Relaxed point defects in Sr3Lu4O9 (R32)

Each is one defect in a periodic cell, named by the atoms that it adds and removes. Nearby atoms may have rearranged, and its site needn't be the most stable one. Unless it was free, the lattice is the bulk crystal's, which may come from another functional.

Ti in place of one Lu atom (Lu15O36Sr12Ti, charge +1), relaxed in r2SCAN:
64
Lattice="-5.8652 -3.3863 8.2244 0 6.7726 8.2244 -5.8652 3.3863 -8.2244" pbc="T T T"
Ti -5.865 3.386 -4.489
O -6.591 1.947 -3.024
O -4.26 3.479 -3.026
O -6.746 4.726 -3.026
Sr -8.849 1.671 -2.003
Sr -2.89 1.664 -2.006
Sr -5.87 6.824 -2.004
Lu -5.867 3.382 -1.403
O -4.663 2.122 -0.066
O -7.563 2.966 -0.074
O -5.383 5.058 -0.067
Sr -5.908 -0.011 0.475
Sr -2.91 5.046 0.465
Sr -8.777 5.115 0.465
Lu -2.969 1.637 1.206
Lu -8.831 1.748 1.206
Lu -5.798 6.771 1.208
Sr -5.868 3.387 1.952
O -4.291 0.452 2.561
O -9.185 3.487 2.559
O -4.105 6.211 2.55
O -1.433 0.782 2.735
O -10.338 0.856 2.737
O -7.277 1.227 2.693
O -3.297 3.235 2.702
O -7.026 5.691 2.7
O -5.82 8.524 2.737
Lu -5.934 -0.033 3.895
Lu -2.871 5.033 3.893
Lu -8.791 5.152 3.896
Lu -2.903 1.636 4.365
Lu -8.858 1.696 4.367
Lu -5.832 6.826 4.368
O -4.212 0.317 5.407
O -9.36 3.486 5.406
O -4.035 6.352 5.405
O -7.039 1.246 5.47
O -3.412 3.436 5.476
O -7.133 5.476 5.471
O -6.33 -1.651 5.564
O -1.272 5.511 5.565
O -9.996 6.307 5.564
Sr -5.862 3.387 6.283
Lu -5.857 0.061 6.982
Lu -8.749 5.039 6.979
Lu -2.99 5.055 6.981
O -4.66 -1.277 8.17
O -10.502 4.662 8.167
O -2.433 6.765 8.167
O -7.531 -0.449 8.283
O -5.316 1.706 8.263
O -7.59 3.75 8.258
O -1.711 3.865 8.284
O -4.682 4.695 8.263
O -8.356 6.741 8.283
Lu -5.865 3.384 9.537
Sr -5.851 -0.213 10.258
Sr -8.989 5.172 10.258
Sr -2.759 5.197 10.257
O -6.91 1.998 10.978
O -4.141 3.17 10.976
O -6.542 4.981 10.977
Lu -5.863 3.387 12.58
Sr -5.862 3.38 16.001

Ti in place of one Lu atom (Lu15O36Sr12Ti, charge -1, atomic moments summing to 1.2 μB), loosely relaxed in r2SCAN:
64
Lattice="-5.8652 -3.3863 8.2244 0 6.7726 8.2244 -5.8652 3.3863 -8.2244" pbc="T T T"
Sr -5.855 3.344 -7.764
Lu -5.884 3.381 -4.249
O -4.312 3.964 -2.593
O -7.099 4.483 -2.562
O -6.056 1.786 -2.537
Sr -8.729 1.721 -2.067
Sr -3.012 1.745 -2.004
Sr -5.865 6.74 -2.017
Ti -5.861 3.394 -1.273
O -4.643 2.223 -0.071
O -7.485 2.899 -0.076
O -5.48 5.005 -0.116
O -2.421 0.039 -0.001
O -10.529 2.082 0.025
O -1.747 3.021 0.021
O -7.582 7.174 0.037
O -4.653 7.984 -0.023
Lu -8.764 1.707 1.244
Lu -2.966 1.731 1.253
Lu -5.859 6.7 1.252
Sr -5.858 3.363 1.885
O -4.142 0.492 2.682
O -1.239 1.314 2.704
O -9.319 3.327 2.716
O -4.203 6.354 2.721
O -6.192 8.423 2.656
O -9.931 0.409 2.758
O -7.156 1.415 2.782
O -3.488 3.253 2.799
O -6.942 5.488 2.777
Lu -5.905 0.005 3.819
Lu -2.917 5.039 3.842
Lu -8.793 5.134 3.825
Lu -2.943 1.605 4.335
Lu -8.838 1.736 4.325
Lu -5.838 6.804 4.335
O -6.479 -1.595 5.452
O -4.288 0.425 5.527
O -9.273 3.495 5.5
O -1.262 5.377 5.465
O -9.945 6.337 5.49
O -4.063 6.304 5.502
O -7.141 1.233 5.58
O -3.356 3.359 5.593
O -7.087 5.555 5.591
Sr -5.857 3.371 6.204
Lu -8.821 5.123 6.945
Lu -5.898 -0.059 6.951
Lu -2.886 5.089 6.972
Sr -8.852 1.689 7.778
Sr -2.896 1.662 7.813
Sr -5.855 6.824 7.855
O -5.344 1.689 8.172
O -7.597 3.764 8.162
O -4.674 4.692 8.164
O -8.281 6.749 8.274
Lu -5.866 3.393 9.446
Sr -5.85 0.08 10.175
Sr -8.784 5.003 10.181
Sr -2.955 5.08 10.277
O -7.023 2.154 10.943
O -4.25 2.986 10.918
O -6.393 5.002 10.931
Lu -5.876 3.391 12.604

Ti in place of one Lu atom (Lu15O36Sr12Ti, atomic moments summing to 0.9 μB), loosely relaxed in r2SCAN:
64
Lattice="-5.8652 -3.3863 8.2244 0 6.7726 8.2244 -5.8652 3.3863 -8.2244" pbc="T T T"
Lu -5.858 3.386 -4.242
O -6.09 1.756 -2.525
O -4.322 4.008 -2.536
O -7.154 4.416 -2.533
Sr -8.699 1.736 -1.998
Sr -3.01 1.751 -2.007
Sr -5.872 6.684 -2.008
Ti -5.858 3.385 -1.238
O -4.59 2.271 -0.077
O -7.466 2.829 -0.061
O -5.555 5.047 -0.081
O -2.447 0.059 -0.034
O -10.462 2.089 -0.028
O -4.686 8.007 -0.026
Lu -8.777 1.667 1.277
Lu -2.918 1.727 1.276
Lu -5.898 6.766 1.28
Sr -5.867 3.381 1.875
O -4.084 0.442 2.726
O -9.316 3.315 2.732
O -4.2 6.406 2.726
O -7.131 1.402 2.801
O -3.514 3.28 2.802
O -6.944 5.469 2.808
O -9.877 0.388 2.868
O -1.265 1.399 2.862
O -6.456 8.356 2.875
Lu -5.888 -0.005 3.835
Lu -8.788 5.102 3.837
Lu -2.914 5.06 3.832
Lu -8.81 1.733 4.36
Lu -2.955 1.66 4.361
Lu -5.818 6.769 4.364
O -4.245 0.344 5.497
O -9.292 3.506 5.503
O -4.036 6.301 5.494
O -6.416 -1.668 5.585
O -7.113 1.225 5.604
O -3.364 3.381 5.605
O -1.21 5.435 5.583
O -7.108 5.566 5.61
O -9.963 6.388 5.583
Sr -5.866 3.388 6.23
Lu -5.863 -0.001 6.968
Lu -8.795 5.083 6.97
Lu -2.928 5.079 6.967
Sr -8.9 1.644 7.831
Sr -2.83 1.628 7.847
Sr -5.856 6.876 7.858
O -5.279 1.716 8.196
O -7.597 3.72 8.197
O -4.702 4.719 8.199
O -7.56 -0.374 8.275
O -1.757 3.803 8.28
O -8.276 6.737 8.279
Lu -5.861 3.383 9.471
Sr -5.832 0.009 10.173
Sr -8.802 5.043 10.175
Sr -2.957 5.11 10.177
O -6.954 2.096 11.003
O -4.196 3.086 11.001
O -6.432 4.977 11.002
Lu -5.862 3.388 12.58
Sr -5.863 3.384 15.96

Ti in place of one Lu atom (Lu15O36Sr12Ti, charge -3, atomic moments summing to 1.9 μB), relaxed in r2SCAN:
64
Lattice="-5.8652 -3.3863 8.2244 0 6.7726 8.2244 -5.8652 3.3863 -8.2244" pbc="T T T"
Sr -5.861 3.385 -7.636
Lu -5.862 3.386 -4.207
O -6.095 1.753 -2.53
O -4.332 4.001 -2.533
O -7.159 4.406 -2.531
Sr -8.756 1.722 -2.063
Sr -2.975 1.709 -2.065
Sr -5.857 6.725 -2.063
Ti -5.862 3.385 -1.268
O -4.653 2.203 -0.09
O -7.49 2.929 -0.087
O -5.445 5.023 -0.089
O -8.237 0.006 0.044
O -2.428 0.008 0.026
O -10.505 2.101 0.022
O -1.748 3.023 0.046
O -7.604 7.134 0.048
O -4.651 8.048 0.026
Lu -8.748 1.732 1.236
Lu -2.987 1.716 1.235
Lu -5.851 6.709 1.234
Sr -5.862 3.385 1.864
O -10.058 0.564 2.648
O -1.321 1.164 2.649
O -4.169 0.504 2.703
O -9.209 3.36 2.704
O -4.213 6.291 2.702
O -6.207 8.428 2.65
O -7.17 1.401 2.799
O -3.489 3.246 2.801
O -6.931 5.512 2.797
Lu -5.921 -0.004 3.861
Lu -2.895 5.031 3.863
Lu -8.772 5.135 3.86
Lu -2.919 1.613 4.315
Lu -8.87 1.725 4.313
Lu -5.8 6.821 4.314
O -6.347 -1.597 5.509
O -1.305 5.463 5.509
O -9.939 6.297 5.507
O -4.282 0.466 5.56
O -7.156 1.24 5.623
O -3.352 3.338 5.628
O -9.186 3.476 5.562
O -7.077 5.581 5.621
O -4.125 6.214 5.56
Sr -5.861 3.386 6.207
Lu -5.894 -0.041 6.997
Lu -8.816 5.126 6.996
Lu -2.878 5.074 6.999
Sr -8.835 1.697 7.744
Sr -2.911 1.657 7.748
Sr -5.841 6.804 7.747
O -5.329 1.71 8.186
O -7.578 3.764 8.181
O -4.676 4.687 8.186
Lu -5.862 3.387 9.47
Sr -5.831 0.027 10.29
Sr -8.788 5.033 10.293
Sr -2.968 5.095 10.293
O -7.032 2.187 10.943
O -4.237 2.978 10.941
O -6.32 5 10.943
Lu -5.865 3.389 12.615

Ti in place of one Lu atom (Lu15O36Sr12Ti, charge -2, atomic moments summing to 1.3 μB), loosely relaxed in r2SCAN:
64
Lattice="-5.8652 -3.3863 8.2244 0 6.7726 8.2244 -5.8652 3.3863 -8.2244" pbc="T T T"
Sr -5.861 3.384 -7.704
Lu -5.864 3.384 -4.283
O -6.09 1.792 -2.538
O -4.38 3.991 -2.542
O -7.133 4.372 -2.539
Sr -8.756 1.724 -2.062
Sr -2.98 1.713 -2.063
Sr -5.862 6.718 -2.069
Ti -5.865 3.386 -1.295
O -4.674 2.238 -0.094
O -7.451 2.927 -0.095
O -5.466 4.991 -0.096
O -8.246 0.012 0.029
O -2.449 0.018 0
O -10.486 2.114 -0.003
O -1.747 3.009 0.033
O -7.6 7.136 0.032
O -4.654 8.023 0.001
Lu -8.744 1.732 1.228
Lu -2.994 1.719 1.226
Lu -5.858 6.704 1.227
Sr -5.863 3.388 1.917
O -10.048 0.552 2.622
O -1.318 1.18 2.622
O -6.231 8.421 2.627
O -4.167 0.492 2.699
O -9.223 3.361 2.7
O -4.206 6.301 2.696
O -7.179 1.409 2.801
O -3.49 3.236 2.802
O -6.925 5.516 2.801
Lu -5.933 -0.009 3.845
Lu -2.893 5.026 3.847
Lu -8.774 5.139 3.844
Lu -2.919 1.597 4.308
Lu -8.888 1.73 4.307
Lu -5.786 6.829 4.307
O -6.385 -1.6 5.49
O -4.284 0.446 5.537
O -9.205 3.484 5.544
O -1.288 5.431 5.49
O -4.106 6.227 5.538
O -9.921 6.33 5.486
O -7.182 1.233 5.616
O -3.341 3.32 5.62
O -7.073 5.604 5.614
Sr -5.865 3.389 6.211
Lu -5.9 -0.039 6.976
Lu -8.814 5.129 6.977
Lu -2.881 5.069 6.977
Sr -8.834 1.693 7.749
Sr -2.915 1.655 7.749
Sr -5.842 6.804 7.751
O -5.337 1.704 8.18
O -7.585 3.769 8.177
O -4.672 4.683 8.179
Lu -5.865 3.387 9.464
Sr -5.828 0.02 10.264
Sr -8.802 5.033 10.261
Sr -2.969 5.103 10.259
O -7.013 2.158 10.942
O -4.224 3.012 10.94
O -6.36 4.994 10.942
Lu -5.865 3.387 12.608

Ca in place of one Lu atom (CaLu15O36Sr12, charge +1), loosely relaxed in r2SCAN:
64
Lattice="-5.8652 -3.3863 8.2244 0 6.7726 8.2244 -5.8652 3.3863 -8.2244" pbc="T T T"
Ca -6.093 3.308 -4.351
O -4.176 3.793 -2.865
O -6.326 1.701 -2.563
O -7.099 4.7 -2.606
Sr -8.794 1.606 -2.088
Sr -2.952 1.675 -2.054
Sr -5.808 6.785 -1.989
Lu -5.888 3.413 -1.26
O -4.646 2.118 -0.053
O -7.577 3.034 -0.027
O -5.299 5.094 -0.034
O -8.396 0.047 0.059
O -4.711 8.08 0.062
Sr -2.917 5.13 0.504
Lu -2.888 1.702 1.185
Lu -8.747 1.845 1.161
Lu -5.933 6.755 1.277
Sr -5.796 3.301 1.968
O -3.424 3.413 2.63
O -4.086 0.548 2.694
O -7.263 1.237 2.68
O -1.296 1.482 2.712
O -4.168 6.456 2.676
O -9.426 3.151 2.832
O -6.631 8.207 2.797
O -6.9 5.308 2.855
Lu -5.824 0.002 3.808
Lu -8.785 5.055 3.865
Lu -2.958 5.111 3.876
O -9.616 -0.275 4.055
Lu -2.925 1.737 4.284
Lu -5.886 6.776 4.349
Lu -8.611 1.78 4.4
O -6.808 1.347 5.395
O -6.361 -1.649 5.536
O -4.117 0.314 5.486
O -3.498 3.445 5.492
O -9.177 3.487 5.541
O -1.282 5.449 5.485
O -4.115 6.308 5.514
O -7.214 5.635 5.623
O -10.066 6.274 5.584
Sr -5.927 3.494 6.232
Lu -5.866 0.039 6.924
Lu -2.932 5.077 6.942
Lu -8.841 5.07 7.033
Sr -2.947 1.716 7.631
Sr -5.916 6.804 7.818
O -7.611 -0.342 8.142
O -2.4 6.793 8.149
O -5.35 1.743 8.157
O -1.736 3.756 8.171
O -4.666 4.712 8.177
O -4.683 -1.268 8.251
O -7.581 3.865 8.311
Lu -5.796 3.405 9.457
Sr -3.013 5.116 10.14
Sr -5.885 0.049 10.16
Sr -8.689 5.099 10.246
O -7.071 2.18 10.883
O -4.199 3.005 10.998
O -6.31 4.985 10.969
Lu -5.882 3.378 12.53
Sr -5.857 3.409 15.918

Ca in place of one Lu atom (CaLu15O36Sr12, charge +3), loosely relaxed in r2SCAN:
64
Lattice="-5.8652 -3.3863 8.2244 0 6.7726 8.2244 -5.8652 3.3863 -8.2244" pbc="T T T"
Ca -6.078 3.311 -4.356
O -4.163 3.789 -2.839
O -6.312 1.701 -2.559
O -7.093 4.686 -2.614
Sr -8.803 1.609 -2.091
Sr -2.956 1.67 -2.073
Sr -5.8 6.797 -2.011
Lu -5.891 3.413 -1.264
O -4.641 2.129 -0.051
O -7.576 3.021 -0.039
O -5.322 5.08 -0.012
O -8.413 0.041 0.056
O -4.697 8.051 0.058
Sr -2.909 5.142 0.477
Lu -2.891 1.711 1.184
Lu -8.755 1.848 1.163
Lu -5.937 6.75 1.281
Sr -5.815 3.296 1.987
O -3.418 3.409 2.621
O -4.092 0.572 2.692
O -7.277 1.211 2.673
O -1.315 1.468 2.703
O -4.183 6.453 2.686
O -9.423 3.147 2.834
O -6.619 8.201 2.799
O -6.897 5.328 2.86
Lu -5.83 0.002 3.809
Lu -8.789 5.045 3.864
Lu -2.951 5.104 3.872
O -9.627 -0.266 4.065
Lu -2.928 1.743 4.277
Lu -5.882 6.774 4.348
Lu -8.613 1.774 4.399
O -6.806 1.339 5.394
O -6.356 -1.639 5.519
O -4.128 0.334 5.484
O -3.475 3.45 5.493
O -1.292 5.465 5.483
O -4.111 6.284 5.506
O -9.16 3.485 5.552
O -7.225 5.644 5.618
O -10.07 6.254 5.589
Sr -5.93 3.492 6.217
Lu -5.867 0.038 6.918
Lu -2.93 5.077 6.944
Lu -8.842 5.07 7.029
Sr -2.948 1.717 7.653
Sr -5.919 6.799 7.856
O -7.596 -0.35 8.15
O -4.681 -1.262 8.234
O -5.366 1.737 8.16
O -1.716 3.775 8.163
O -4.652 4.698 8.177
O -2.419 6.799 8.15
O -7.563 3.889 8.307
Lu -5.792 3.404 9.457
Sr -5.886 0.058 10.17
Sr -3.021 5.122 10.155
Sr -8.691 5.113 10.262
O -7.074 2.203 10.88
O -4.205 2.999 10.996
O -6.289 4.983 10.955
Lu -5.876 3.381 12.525
Sr -5.856 3.402 15.937

Ca in place of one Lu atom (CaLu15O36Sr12, atomic moments summing to 0.9 μB), relaxed in r2SCAN:
64
Lattice="-5.8652 -3.3863 8.2244 0 6.7726 8.2244 -5.8652 3.3863 -8.2244" pbc="T T T"
Ca -5.888 3.383 -4.401
O -4.221 3.843 -2.669
O -6.328 1.641 -2.523
O -7.197 4.658 -2.473
Sr -8.784 1.69 -2.018
Sr -2.929 1.781 -1.982
Sr -5.824 6.719 -1.977
Lu -5.832 3.396 -1.284
O -10.476 2.126 -0.006
O -4.587 2.128 -0.013
O -7.542 2.894 -0.003
O -5.394 5.073 0.04
O -4.694 8.03 -0.007
Sr -2.964 5.054 0.45
Lu -8.779 1.663 1.277
Lu -2.886 1.675 1.285
Lu -5.938 6.785 1.284
Sr -5.872 3.356 1.959
O -3.478 3.398 2.644
O -7.092 1.366 2.735
O -9.294 3.293 2.722
O -4.187 6.42 2.678
O -9.778 0.406 2.78
O -4.019 0.452 2.778
O -1.301 1.561 2.841
O -6.94 5.424 2.8
O -6.544 8.252 2.81
Lu -5.847 0.003 3.834
Lu -8.789 5.075 3.834
Lu -2.946 5.095 3.868
Lu -8.783 1.696 4.369
Lu -2.932 1.728 4.367
Lu -5.865 6.772 4.359
O -9.293 3.502 5.447
O -4.203 0.391 5.543
O -6.999 1.185 5.462
O -3.524 3.494 5.478
O -1.244 5.399 5.505
O -4.041 6.391 5.501
O -6.339 -1.702 5.604
O -7.132 5.494 5.579
O -9.995 6.335 5.568
Sr -5.93 3.358 6.229
Lu -2.937 5.087 6.949
Lu -5.878 0.016 6.963
Lu -8.817 5.035 6.962
Sr -5.896 6.836 7.815
Sr -2.908 1.621 7.851
O -5.347 1.732 8.189
O -7.604 3.769 8.24
O -1.768 3.757 8.208
O -4.689 4.723 8.181
O -8.328 6.753 8.213
O -2.378 6.776 8.213
O -7.558 -0.399 8.257
Lu -5.841 3.417 9.464
Sr -5.813 0.033 10.191
Sr -8.774 5.078 10.192
Sr -2.973 5.085 10.17
O -7.058 2.143 10.891
O -4.222 3.034 10.982
O -6.389 4.98 11.009
Lu -5.87 3.366 12.557
Sr -5.825 3.402 15.962

Ca in place of one Lu atom (CaLu15O36Sr12, charge +2, atomic moments summing to 0.9 μB), loosely relaxed in r2SCAN:
64
Lattice="-5.8652 -3.3863 8.2244 0 6.7726 8.2244 -5.8652 3.3863 -8.2244" pbc="T T T"
Ca -6.064 3.31 -4.365
O -4.192 3.793 -2.888
O -6.32 1.702 -2.568
O -7.083 4.699 -2.618
Sr -8.802 1.601 -2.089
Sr -2.935 1.679 -2.067
Sr -5.791 6.801 -2.005
Lu -5.889 3.412 -1.271
O -4.631 2.125 -0.068
O -7.57 3.029 -0.042
O -5.311 5.082 -0.025
O -8.397 0.041 0.062
O -4.693 8.062 0.065
Sr -2.906 5.138 0.486
Lu -2.889 1.705 1.184
Lu -8.739 1.847 1.163
Lu -5.93 6.751 1.274
Sr -5.8 3.311 1.975
O -3.414 3.404 2.624
O -4.083 0.554 2.693
O -7.248 1.253 2.68
O -1.304 1.467 2.702
O -4.178 6.439 2.679
O -9.421 3.154 2.832
O -6.607 8.205 2.791
O -6.9 5.324 2.851
Lu -5.828 0.004 3.809
Lu -8.785 5.052 3.866
Lu -2.945 5.105 3.871
O -9.583 -0.285 4.057
Lu -2.925 1.736 4.28
Lu -5.882 6.772 4.345
Lu -8.607 1.781 4.397
O -6.816 1.329 5.406
O -6.338 -1.652 5.536
O -4.116 0.329 5.49
O -3.48 3.448 5.49
O -1.283 5.455 5.484
O -4.107 6.303 5.51
O -9.159 3.481 5.552
O -7.207 5.634 5.625
O -10.065 6.252 5.588
Sr -5.925 3.478 6.229
Lu -5.861 0.033 6.925
Lu -2.927 5.08 6.94
Lu -8.832 5.067 7.031
Sr -2.948 1.719 7.641
Sr -5.916 6.798 7.828
O -7.601 -0.349 8.149
O -4.674 -1.271 8.246
O -5.351 1.738 8.163
O -1.718 3.768 8.16
O -4.653 4.706 8.176
O -2.408 6.795 8.153
O -7.564 3.872 8.309
Lu -5.787 3.407 9.461
Sr -3.008 5.119 10.149
Sr -5.875 0.051 10.162
Sr -8.69 5.094 10.254
O -7.065 2.184 10.879
O -4.192 3.013 11
O -6.305 4.986 10.966
Lu -5.874 3.378 12.527
Sr -5.854 3.403 15.93

One O vacancy (Lu16O35Sr12, charge +2), loosely relaxed in r2SCAN:
63
Lattice="-5.8652 -3.3863 8.2244 0 6.7726 8.2244 -5.8652 3.3863 -8.2244" pbc="T T T"
Lu -5.853 3.354 -4.334
O -6.294 1.762 -2.638
O -4.268 3.88 -2.637
O -7.127 4.553 -2.619
Sr -8.74 1.728 -1.973
Sr -5.913 6.663 -2.038
Sr -2.977 1.787 -1.943
Lu -5.872 3.365 -1.192
O -2.38 0.022 -0.023
O -10.5 2.095 -0.023
O -4.596 2.199 0.118
O -7.59 2.961 0.059
Sr -2.984 5.047 0.057
O -5.479 5.126 0.067
Sr -5.828 0.089 0.519
Lu -5.829 6.936 1.176
Lu -8.816 1.674 1.282
Lu -2.828 1.675 1.284
Sr -5.765 3.406 2.018
O -4.091 0.438 2.693
O -7.065 1.322 2.668
O -3.397 3.279 2.743
O -4.504 6.11 2.721
O -9.853 0.327 2.836
O -1.222 1.356 2.816
O -9.327 3.261 2.768
O -6.473 8.23 2.851
Lu -5.857 0.015 3.896
Lu -2.934 5.044 3.86
Lu -9.042 5.003 3.961
Lu -2.933 1.68 4.335
Lu -8.804 1.685 4.394
Lu -5.751 6.825 4.462
O -7.107 5.236 4.862
O -3.907 6.417 5.426
O -6.397 -1.653 5.535
O -4.206 0.383 5.52
O -7.015 1.243 5.495
O -3.419 3.438 5.542
O -9.398 3.482 5.533
O -1.195 5.398 5.505
O -9.983 6.335 5.55
Sr -5.872 3.369 6.194
Lu -5.867 0.013 6.965
Lu -8.78 5.079 6.985
Lu -2.939 5.119 6.96
Sr -2.916 1.669 7.746
O -7.553 -0.388 8.248
O -5.329 1.714 8.181
O -7.577 3.769 8.16
O -10.462 4.722 8.234
O -4.687 4.746 8.181
O -8.234 6.749 8.218
O -1.767 3.792 8.282
Lu -5.83 3.392 9.423
Sr -5.859 0.025 10.17
Sr -8.732 5.064 10.235
Sr -2.961 5.088 10.195
O -7.107 2.247 10.888
O -6.343 5.064 10.894
O -4.229 3.033 10.964
Lu -5.911 3.416 12.525
Sr -5.849 3.427 15.899

One O vacancy (Lu16O35Sr12, charge +1, atomic moments summing to 0.4 μB), loosely relaxed in r2SCAN:
63
Lattice="-5.8652 -3.3863 8.2244 0 6.7726 8.2244 -5.8652 3.3863 -8.2244" pbc="T T T"
Lu -5.853 3.38 -4.369
O -6.326 1.805 -2.719
O -4.194 3.854 -2.609
O -7.074 4.627 -2.645
Sr -8.748 1.675 -1.975
Sr -2.977 1.713 -1.958
Sr -5.875 6.755 -2.037
Lu -5.883 3.366 -1.237
O -2.406 0.036 -0.018
O -10.534 2.053 -0.017
O -7.615 2.949 0.007
O -5.423 5.094 0.021
O -4.645 2.139 0.072
Sr -5.844 0.023 0.517
Lu -5.83 6.847 1.21
Lu -8.839 1.689 1.278
Lu -2.869 1.708 1.267
Sr -5.788 3.398 1.967
O -4.117 0.429 2.671
O -7.088 1.346 2.69
O -9.854 0.338 2.822
O -1.261 1.348 2.784
O -9.409 3.257 2.797
O -3.446 3.267 2.79
O -4.358 6.279 2.752
O -6.407 8.314 2.789
Lu -5.863 0.009 3.893
Lu -8.926 5.038 3.896
Lu -2.94 5.056 3.855
Lu -2.936 1.678 4.347
Lu -8.786 1.683 4.356
Lu -5.819 6.817 4.435
O -7.195 5.405 5.274
O -6.403 -1.633 5.523
O -4.186 0.335 5.509
O -7.006 1.268 5.522
O -1.245 5.465 5.543
O -4.021 6.352 5.473
O -9.292 3.432 5.57
O -3.417 3.412 5.579
O -10.026 6.278 5.57
Sr -5.852 3.408 6.222
Lu -5.853 0 6.969
Lu -8.729 5.096 6.969
Lu -2.956 5.114 6.966
Sr -8.84 1.706 7.811
Sr -2.879 1.715 7.804
O -7.589 -0.366 8.214
O -5.304 1.698 8.198
O -7.547 3.776 8.183
O -1.702 3.836 8.222
O -10.464 4.647 8.215
O -4.654 4.695 8.247
O -8.263 6.76 8.252
Lu -5.844 3.356 9.467
Sr -5.904 0.021 10.171
Sr -8.793 5.015 10.208
Sr -2.909 5.076 10.193
O -6.38 5.06 10.899
O -7.028 2.178 10.974
O -4.219 3.066 11.009
Lu -5.897 3.408 12.552
Sr -5.86 3.352 15.965

Co in place of one Lu atom (CoLu15O36Sr12, atomic moments summing to 2 μB), loosely relaxed in r2SCAN:
64
Lattice="-5.8652 -3.3863 8.2244 0 6.7726 8.2244 -5.8652 3.3863 -8.2244" pbc="T T T"
Lu -5.837 3.392 -4.237
O -4.335 4.08 -2.591
O -5.983 1.806 -2.479
O -7.153 4.289 -2.484
Sr -8.638 1.757 -2
Sr -3.069 1.8 -2.035
Sr -5.882 6.595 -2.045
Co -5.861 3.375 -1.234
Sr -3.103 5 -0.391
Sr -5.858 0.19 -0.304
Sr -8.633 4.978 -0.31
O -4.574 2.42 -0.088
O -5.669 4.99 -0.091
O -2.472 0.094 -0.038
O -10.463 2.076 -0.036
O -7.467 2.76 -0.007
O -4.703 7.961 -0.05
Lu -8.79 1.62 1.285
Lu -2.898 1.768 1.282
Lu -5.927 6.756 1.28
Sr -5.896 3.382 1.902
O -4.085 0.47 2.703
O -9.291 3.321 2.708
O -4.222 6.378 2.71
O -7.118 1.39 2.787
O -3.538 3.265 2.833
O -6.94 5.473 2.825
O -9.856 0.343 2.877
O -1.242 1.452 2.911
O -6.463 8.354 2.898
Lu -5.889 -0.012 3.83
Lu -8.794 5.118 3.838
Lu -2.903 5.054 3.827
Lu -8.796 1.749 4.342
Lu -2.955 1.64 4.376
Lu -5.809 6.776 4.373
O -4.247 0.306 5.474
O -9.307 3.534 5.467
O -4.011 6.299 5.466
O -6.462 -1.668 5.58
O -7.101 1.233 5.588
O -3.323 3.361 5.619
O -1.191 5.409 5.576
O -7.105 5.591 5.614
O -9.95 6.422 5.577
Sr -5.852 3.398 6.238
Lu -5.862 0 6.96
Lu -8.799 5.075 6.961
Lu -2.929 5.084 6.969
O -5.234 1.718 8.177
O -7.619 3.673 8.172
O -4.728 4.767 8.189
O -7.543 -0.334 8.3
O -1.789 3.825 8.32
O -8.272 6.686 8.3
Lu -5.864 3.385 9.44
Sr -5.803 0.042 10.168
Sr -8.791 5.008 10.165
Sr -2.991 5.115 10.191
O -6.962 2.114 10.987
O -4.21 3.07 10.98
O -6.414 4.975 10.984
Lu -5.863 3.395 12.576
Sr -5.869 3.373 15.924

Co in place of one Lu atom (CoLu15O36Sr12, charge +2, atomic moments summing to 3.8 μB), loosely relaxed in r2SCAN:
64
Lattice="-5.8652 -3.3863 8.2244 0 6.7726 8.2244 -5.8652 3.3863 -8.2244" pbc="T T T"
Lu -5.897 3.35 -4.258
O -6.035 1.757 -2.561
O -7.175 4.295 -2.512
O -4.509 4.03 -2.397
Sr -8.662 1.758 -2.045
Sr -3.019 1.773 -2.018
Sr -5.902 6.656 -2.014
Co -5.838 3.413 -1.195
Sr -3.042 5.013 -0.259
O -7.246 2.808 -0.157
O -2.479 0.082 -0.061
O -4.586 2.381 -0.101
O -5.622 5.011 -0.07
O -10.36 2.139 -0.04
O -4.696 7.998 -0.04
Lu -8.771 1.615 1.323
Lu -2.885 1.724 1.293
Lu -5.932 6.801 1.285
Sr -5.835 3.413 1.966
O -4.101 0.467 2.713
O -9.268 3.304 2.717
O -4.224 6.357 2.683
O -7.133 1.458 2.842
O -3.505 3.272 2.799
O -6.953 5.484 2.792
O -9.851 0.384 2.943
O -1.267 1.403 2.879
O -6.469 8.347 2.856
Lu -5.9 -0.002 3.839
Lu -8.783 5.111 3.829
Lu -2.905 5.052 3.829
Lu -2.97 1.648 4.36
Lu -8.815 1.76 4.381
Lu -5.81 6.746 4.353
O -4.283 0.356 5.48
O -9.339 3.519 5.496
O -4.009 6.295 5.46
O -6.407 -1.685 5.602
O -7.196 1.159 5.636
O -3.334 3.364 5.607
O -1.198 5.422 5.567
O -7.111 5.555 5.601
O -9.94 6.407 5.568
Sr -5.863 3.37 6.22
Lu -5.86 -0.005 6.976
Lu -8.802 5.085 6.963
Lu -2.927 5.086 6.953
Sr -5.83 6.915 7.826
Sr -2.829 1.612 7.865
O -5.284 1.727 8.184
O -7.611 3.723 8.187
O -4.707 4.73 8.174
O -7.529 -0.386 8.307
O -1.771 3.791 8.256
O -8.252 6.742 8.279
Lu -5.861 3.399 9.452
Sr -5.806 0.047 10.184
Sr -8.801 4.991 10.181
Sr -3.003 5.115 10.167
O -6.979 2.131 10.969
O -4.218 3.059 10.98
O -6.422 4.981 10.998
Lu -5.863 3.385 12.566
Sr -5.862 3.406 15.925
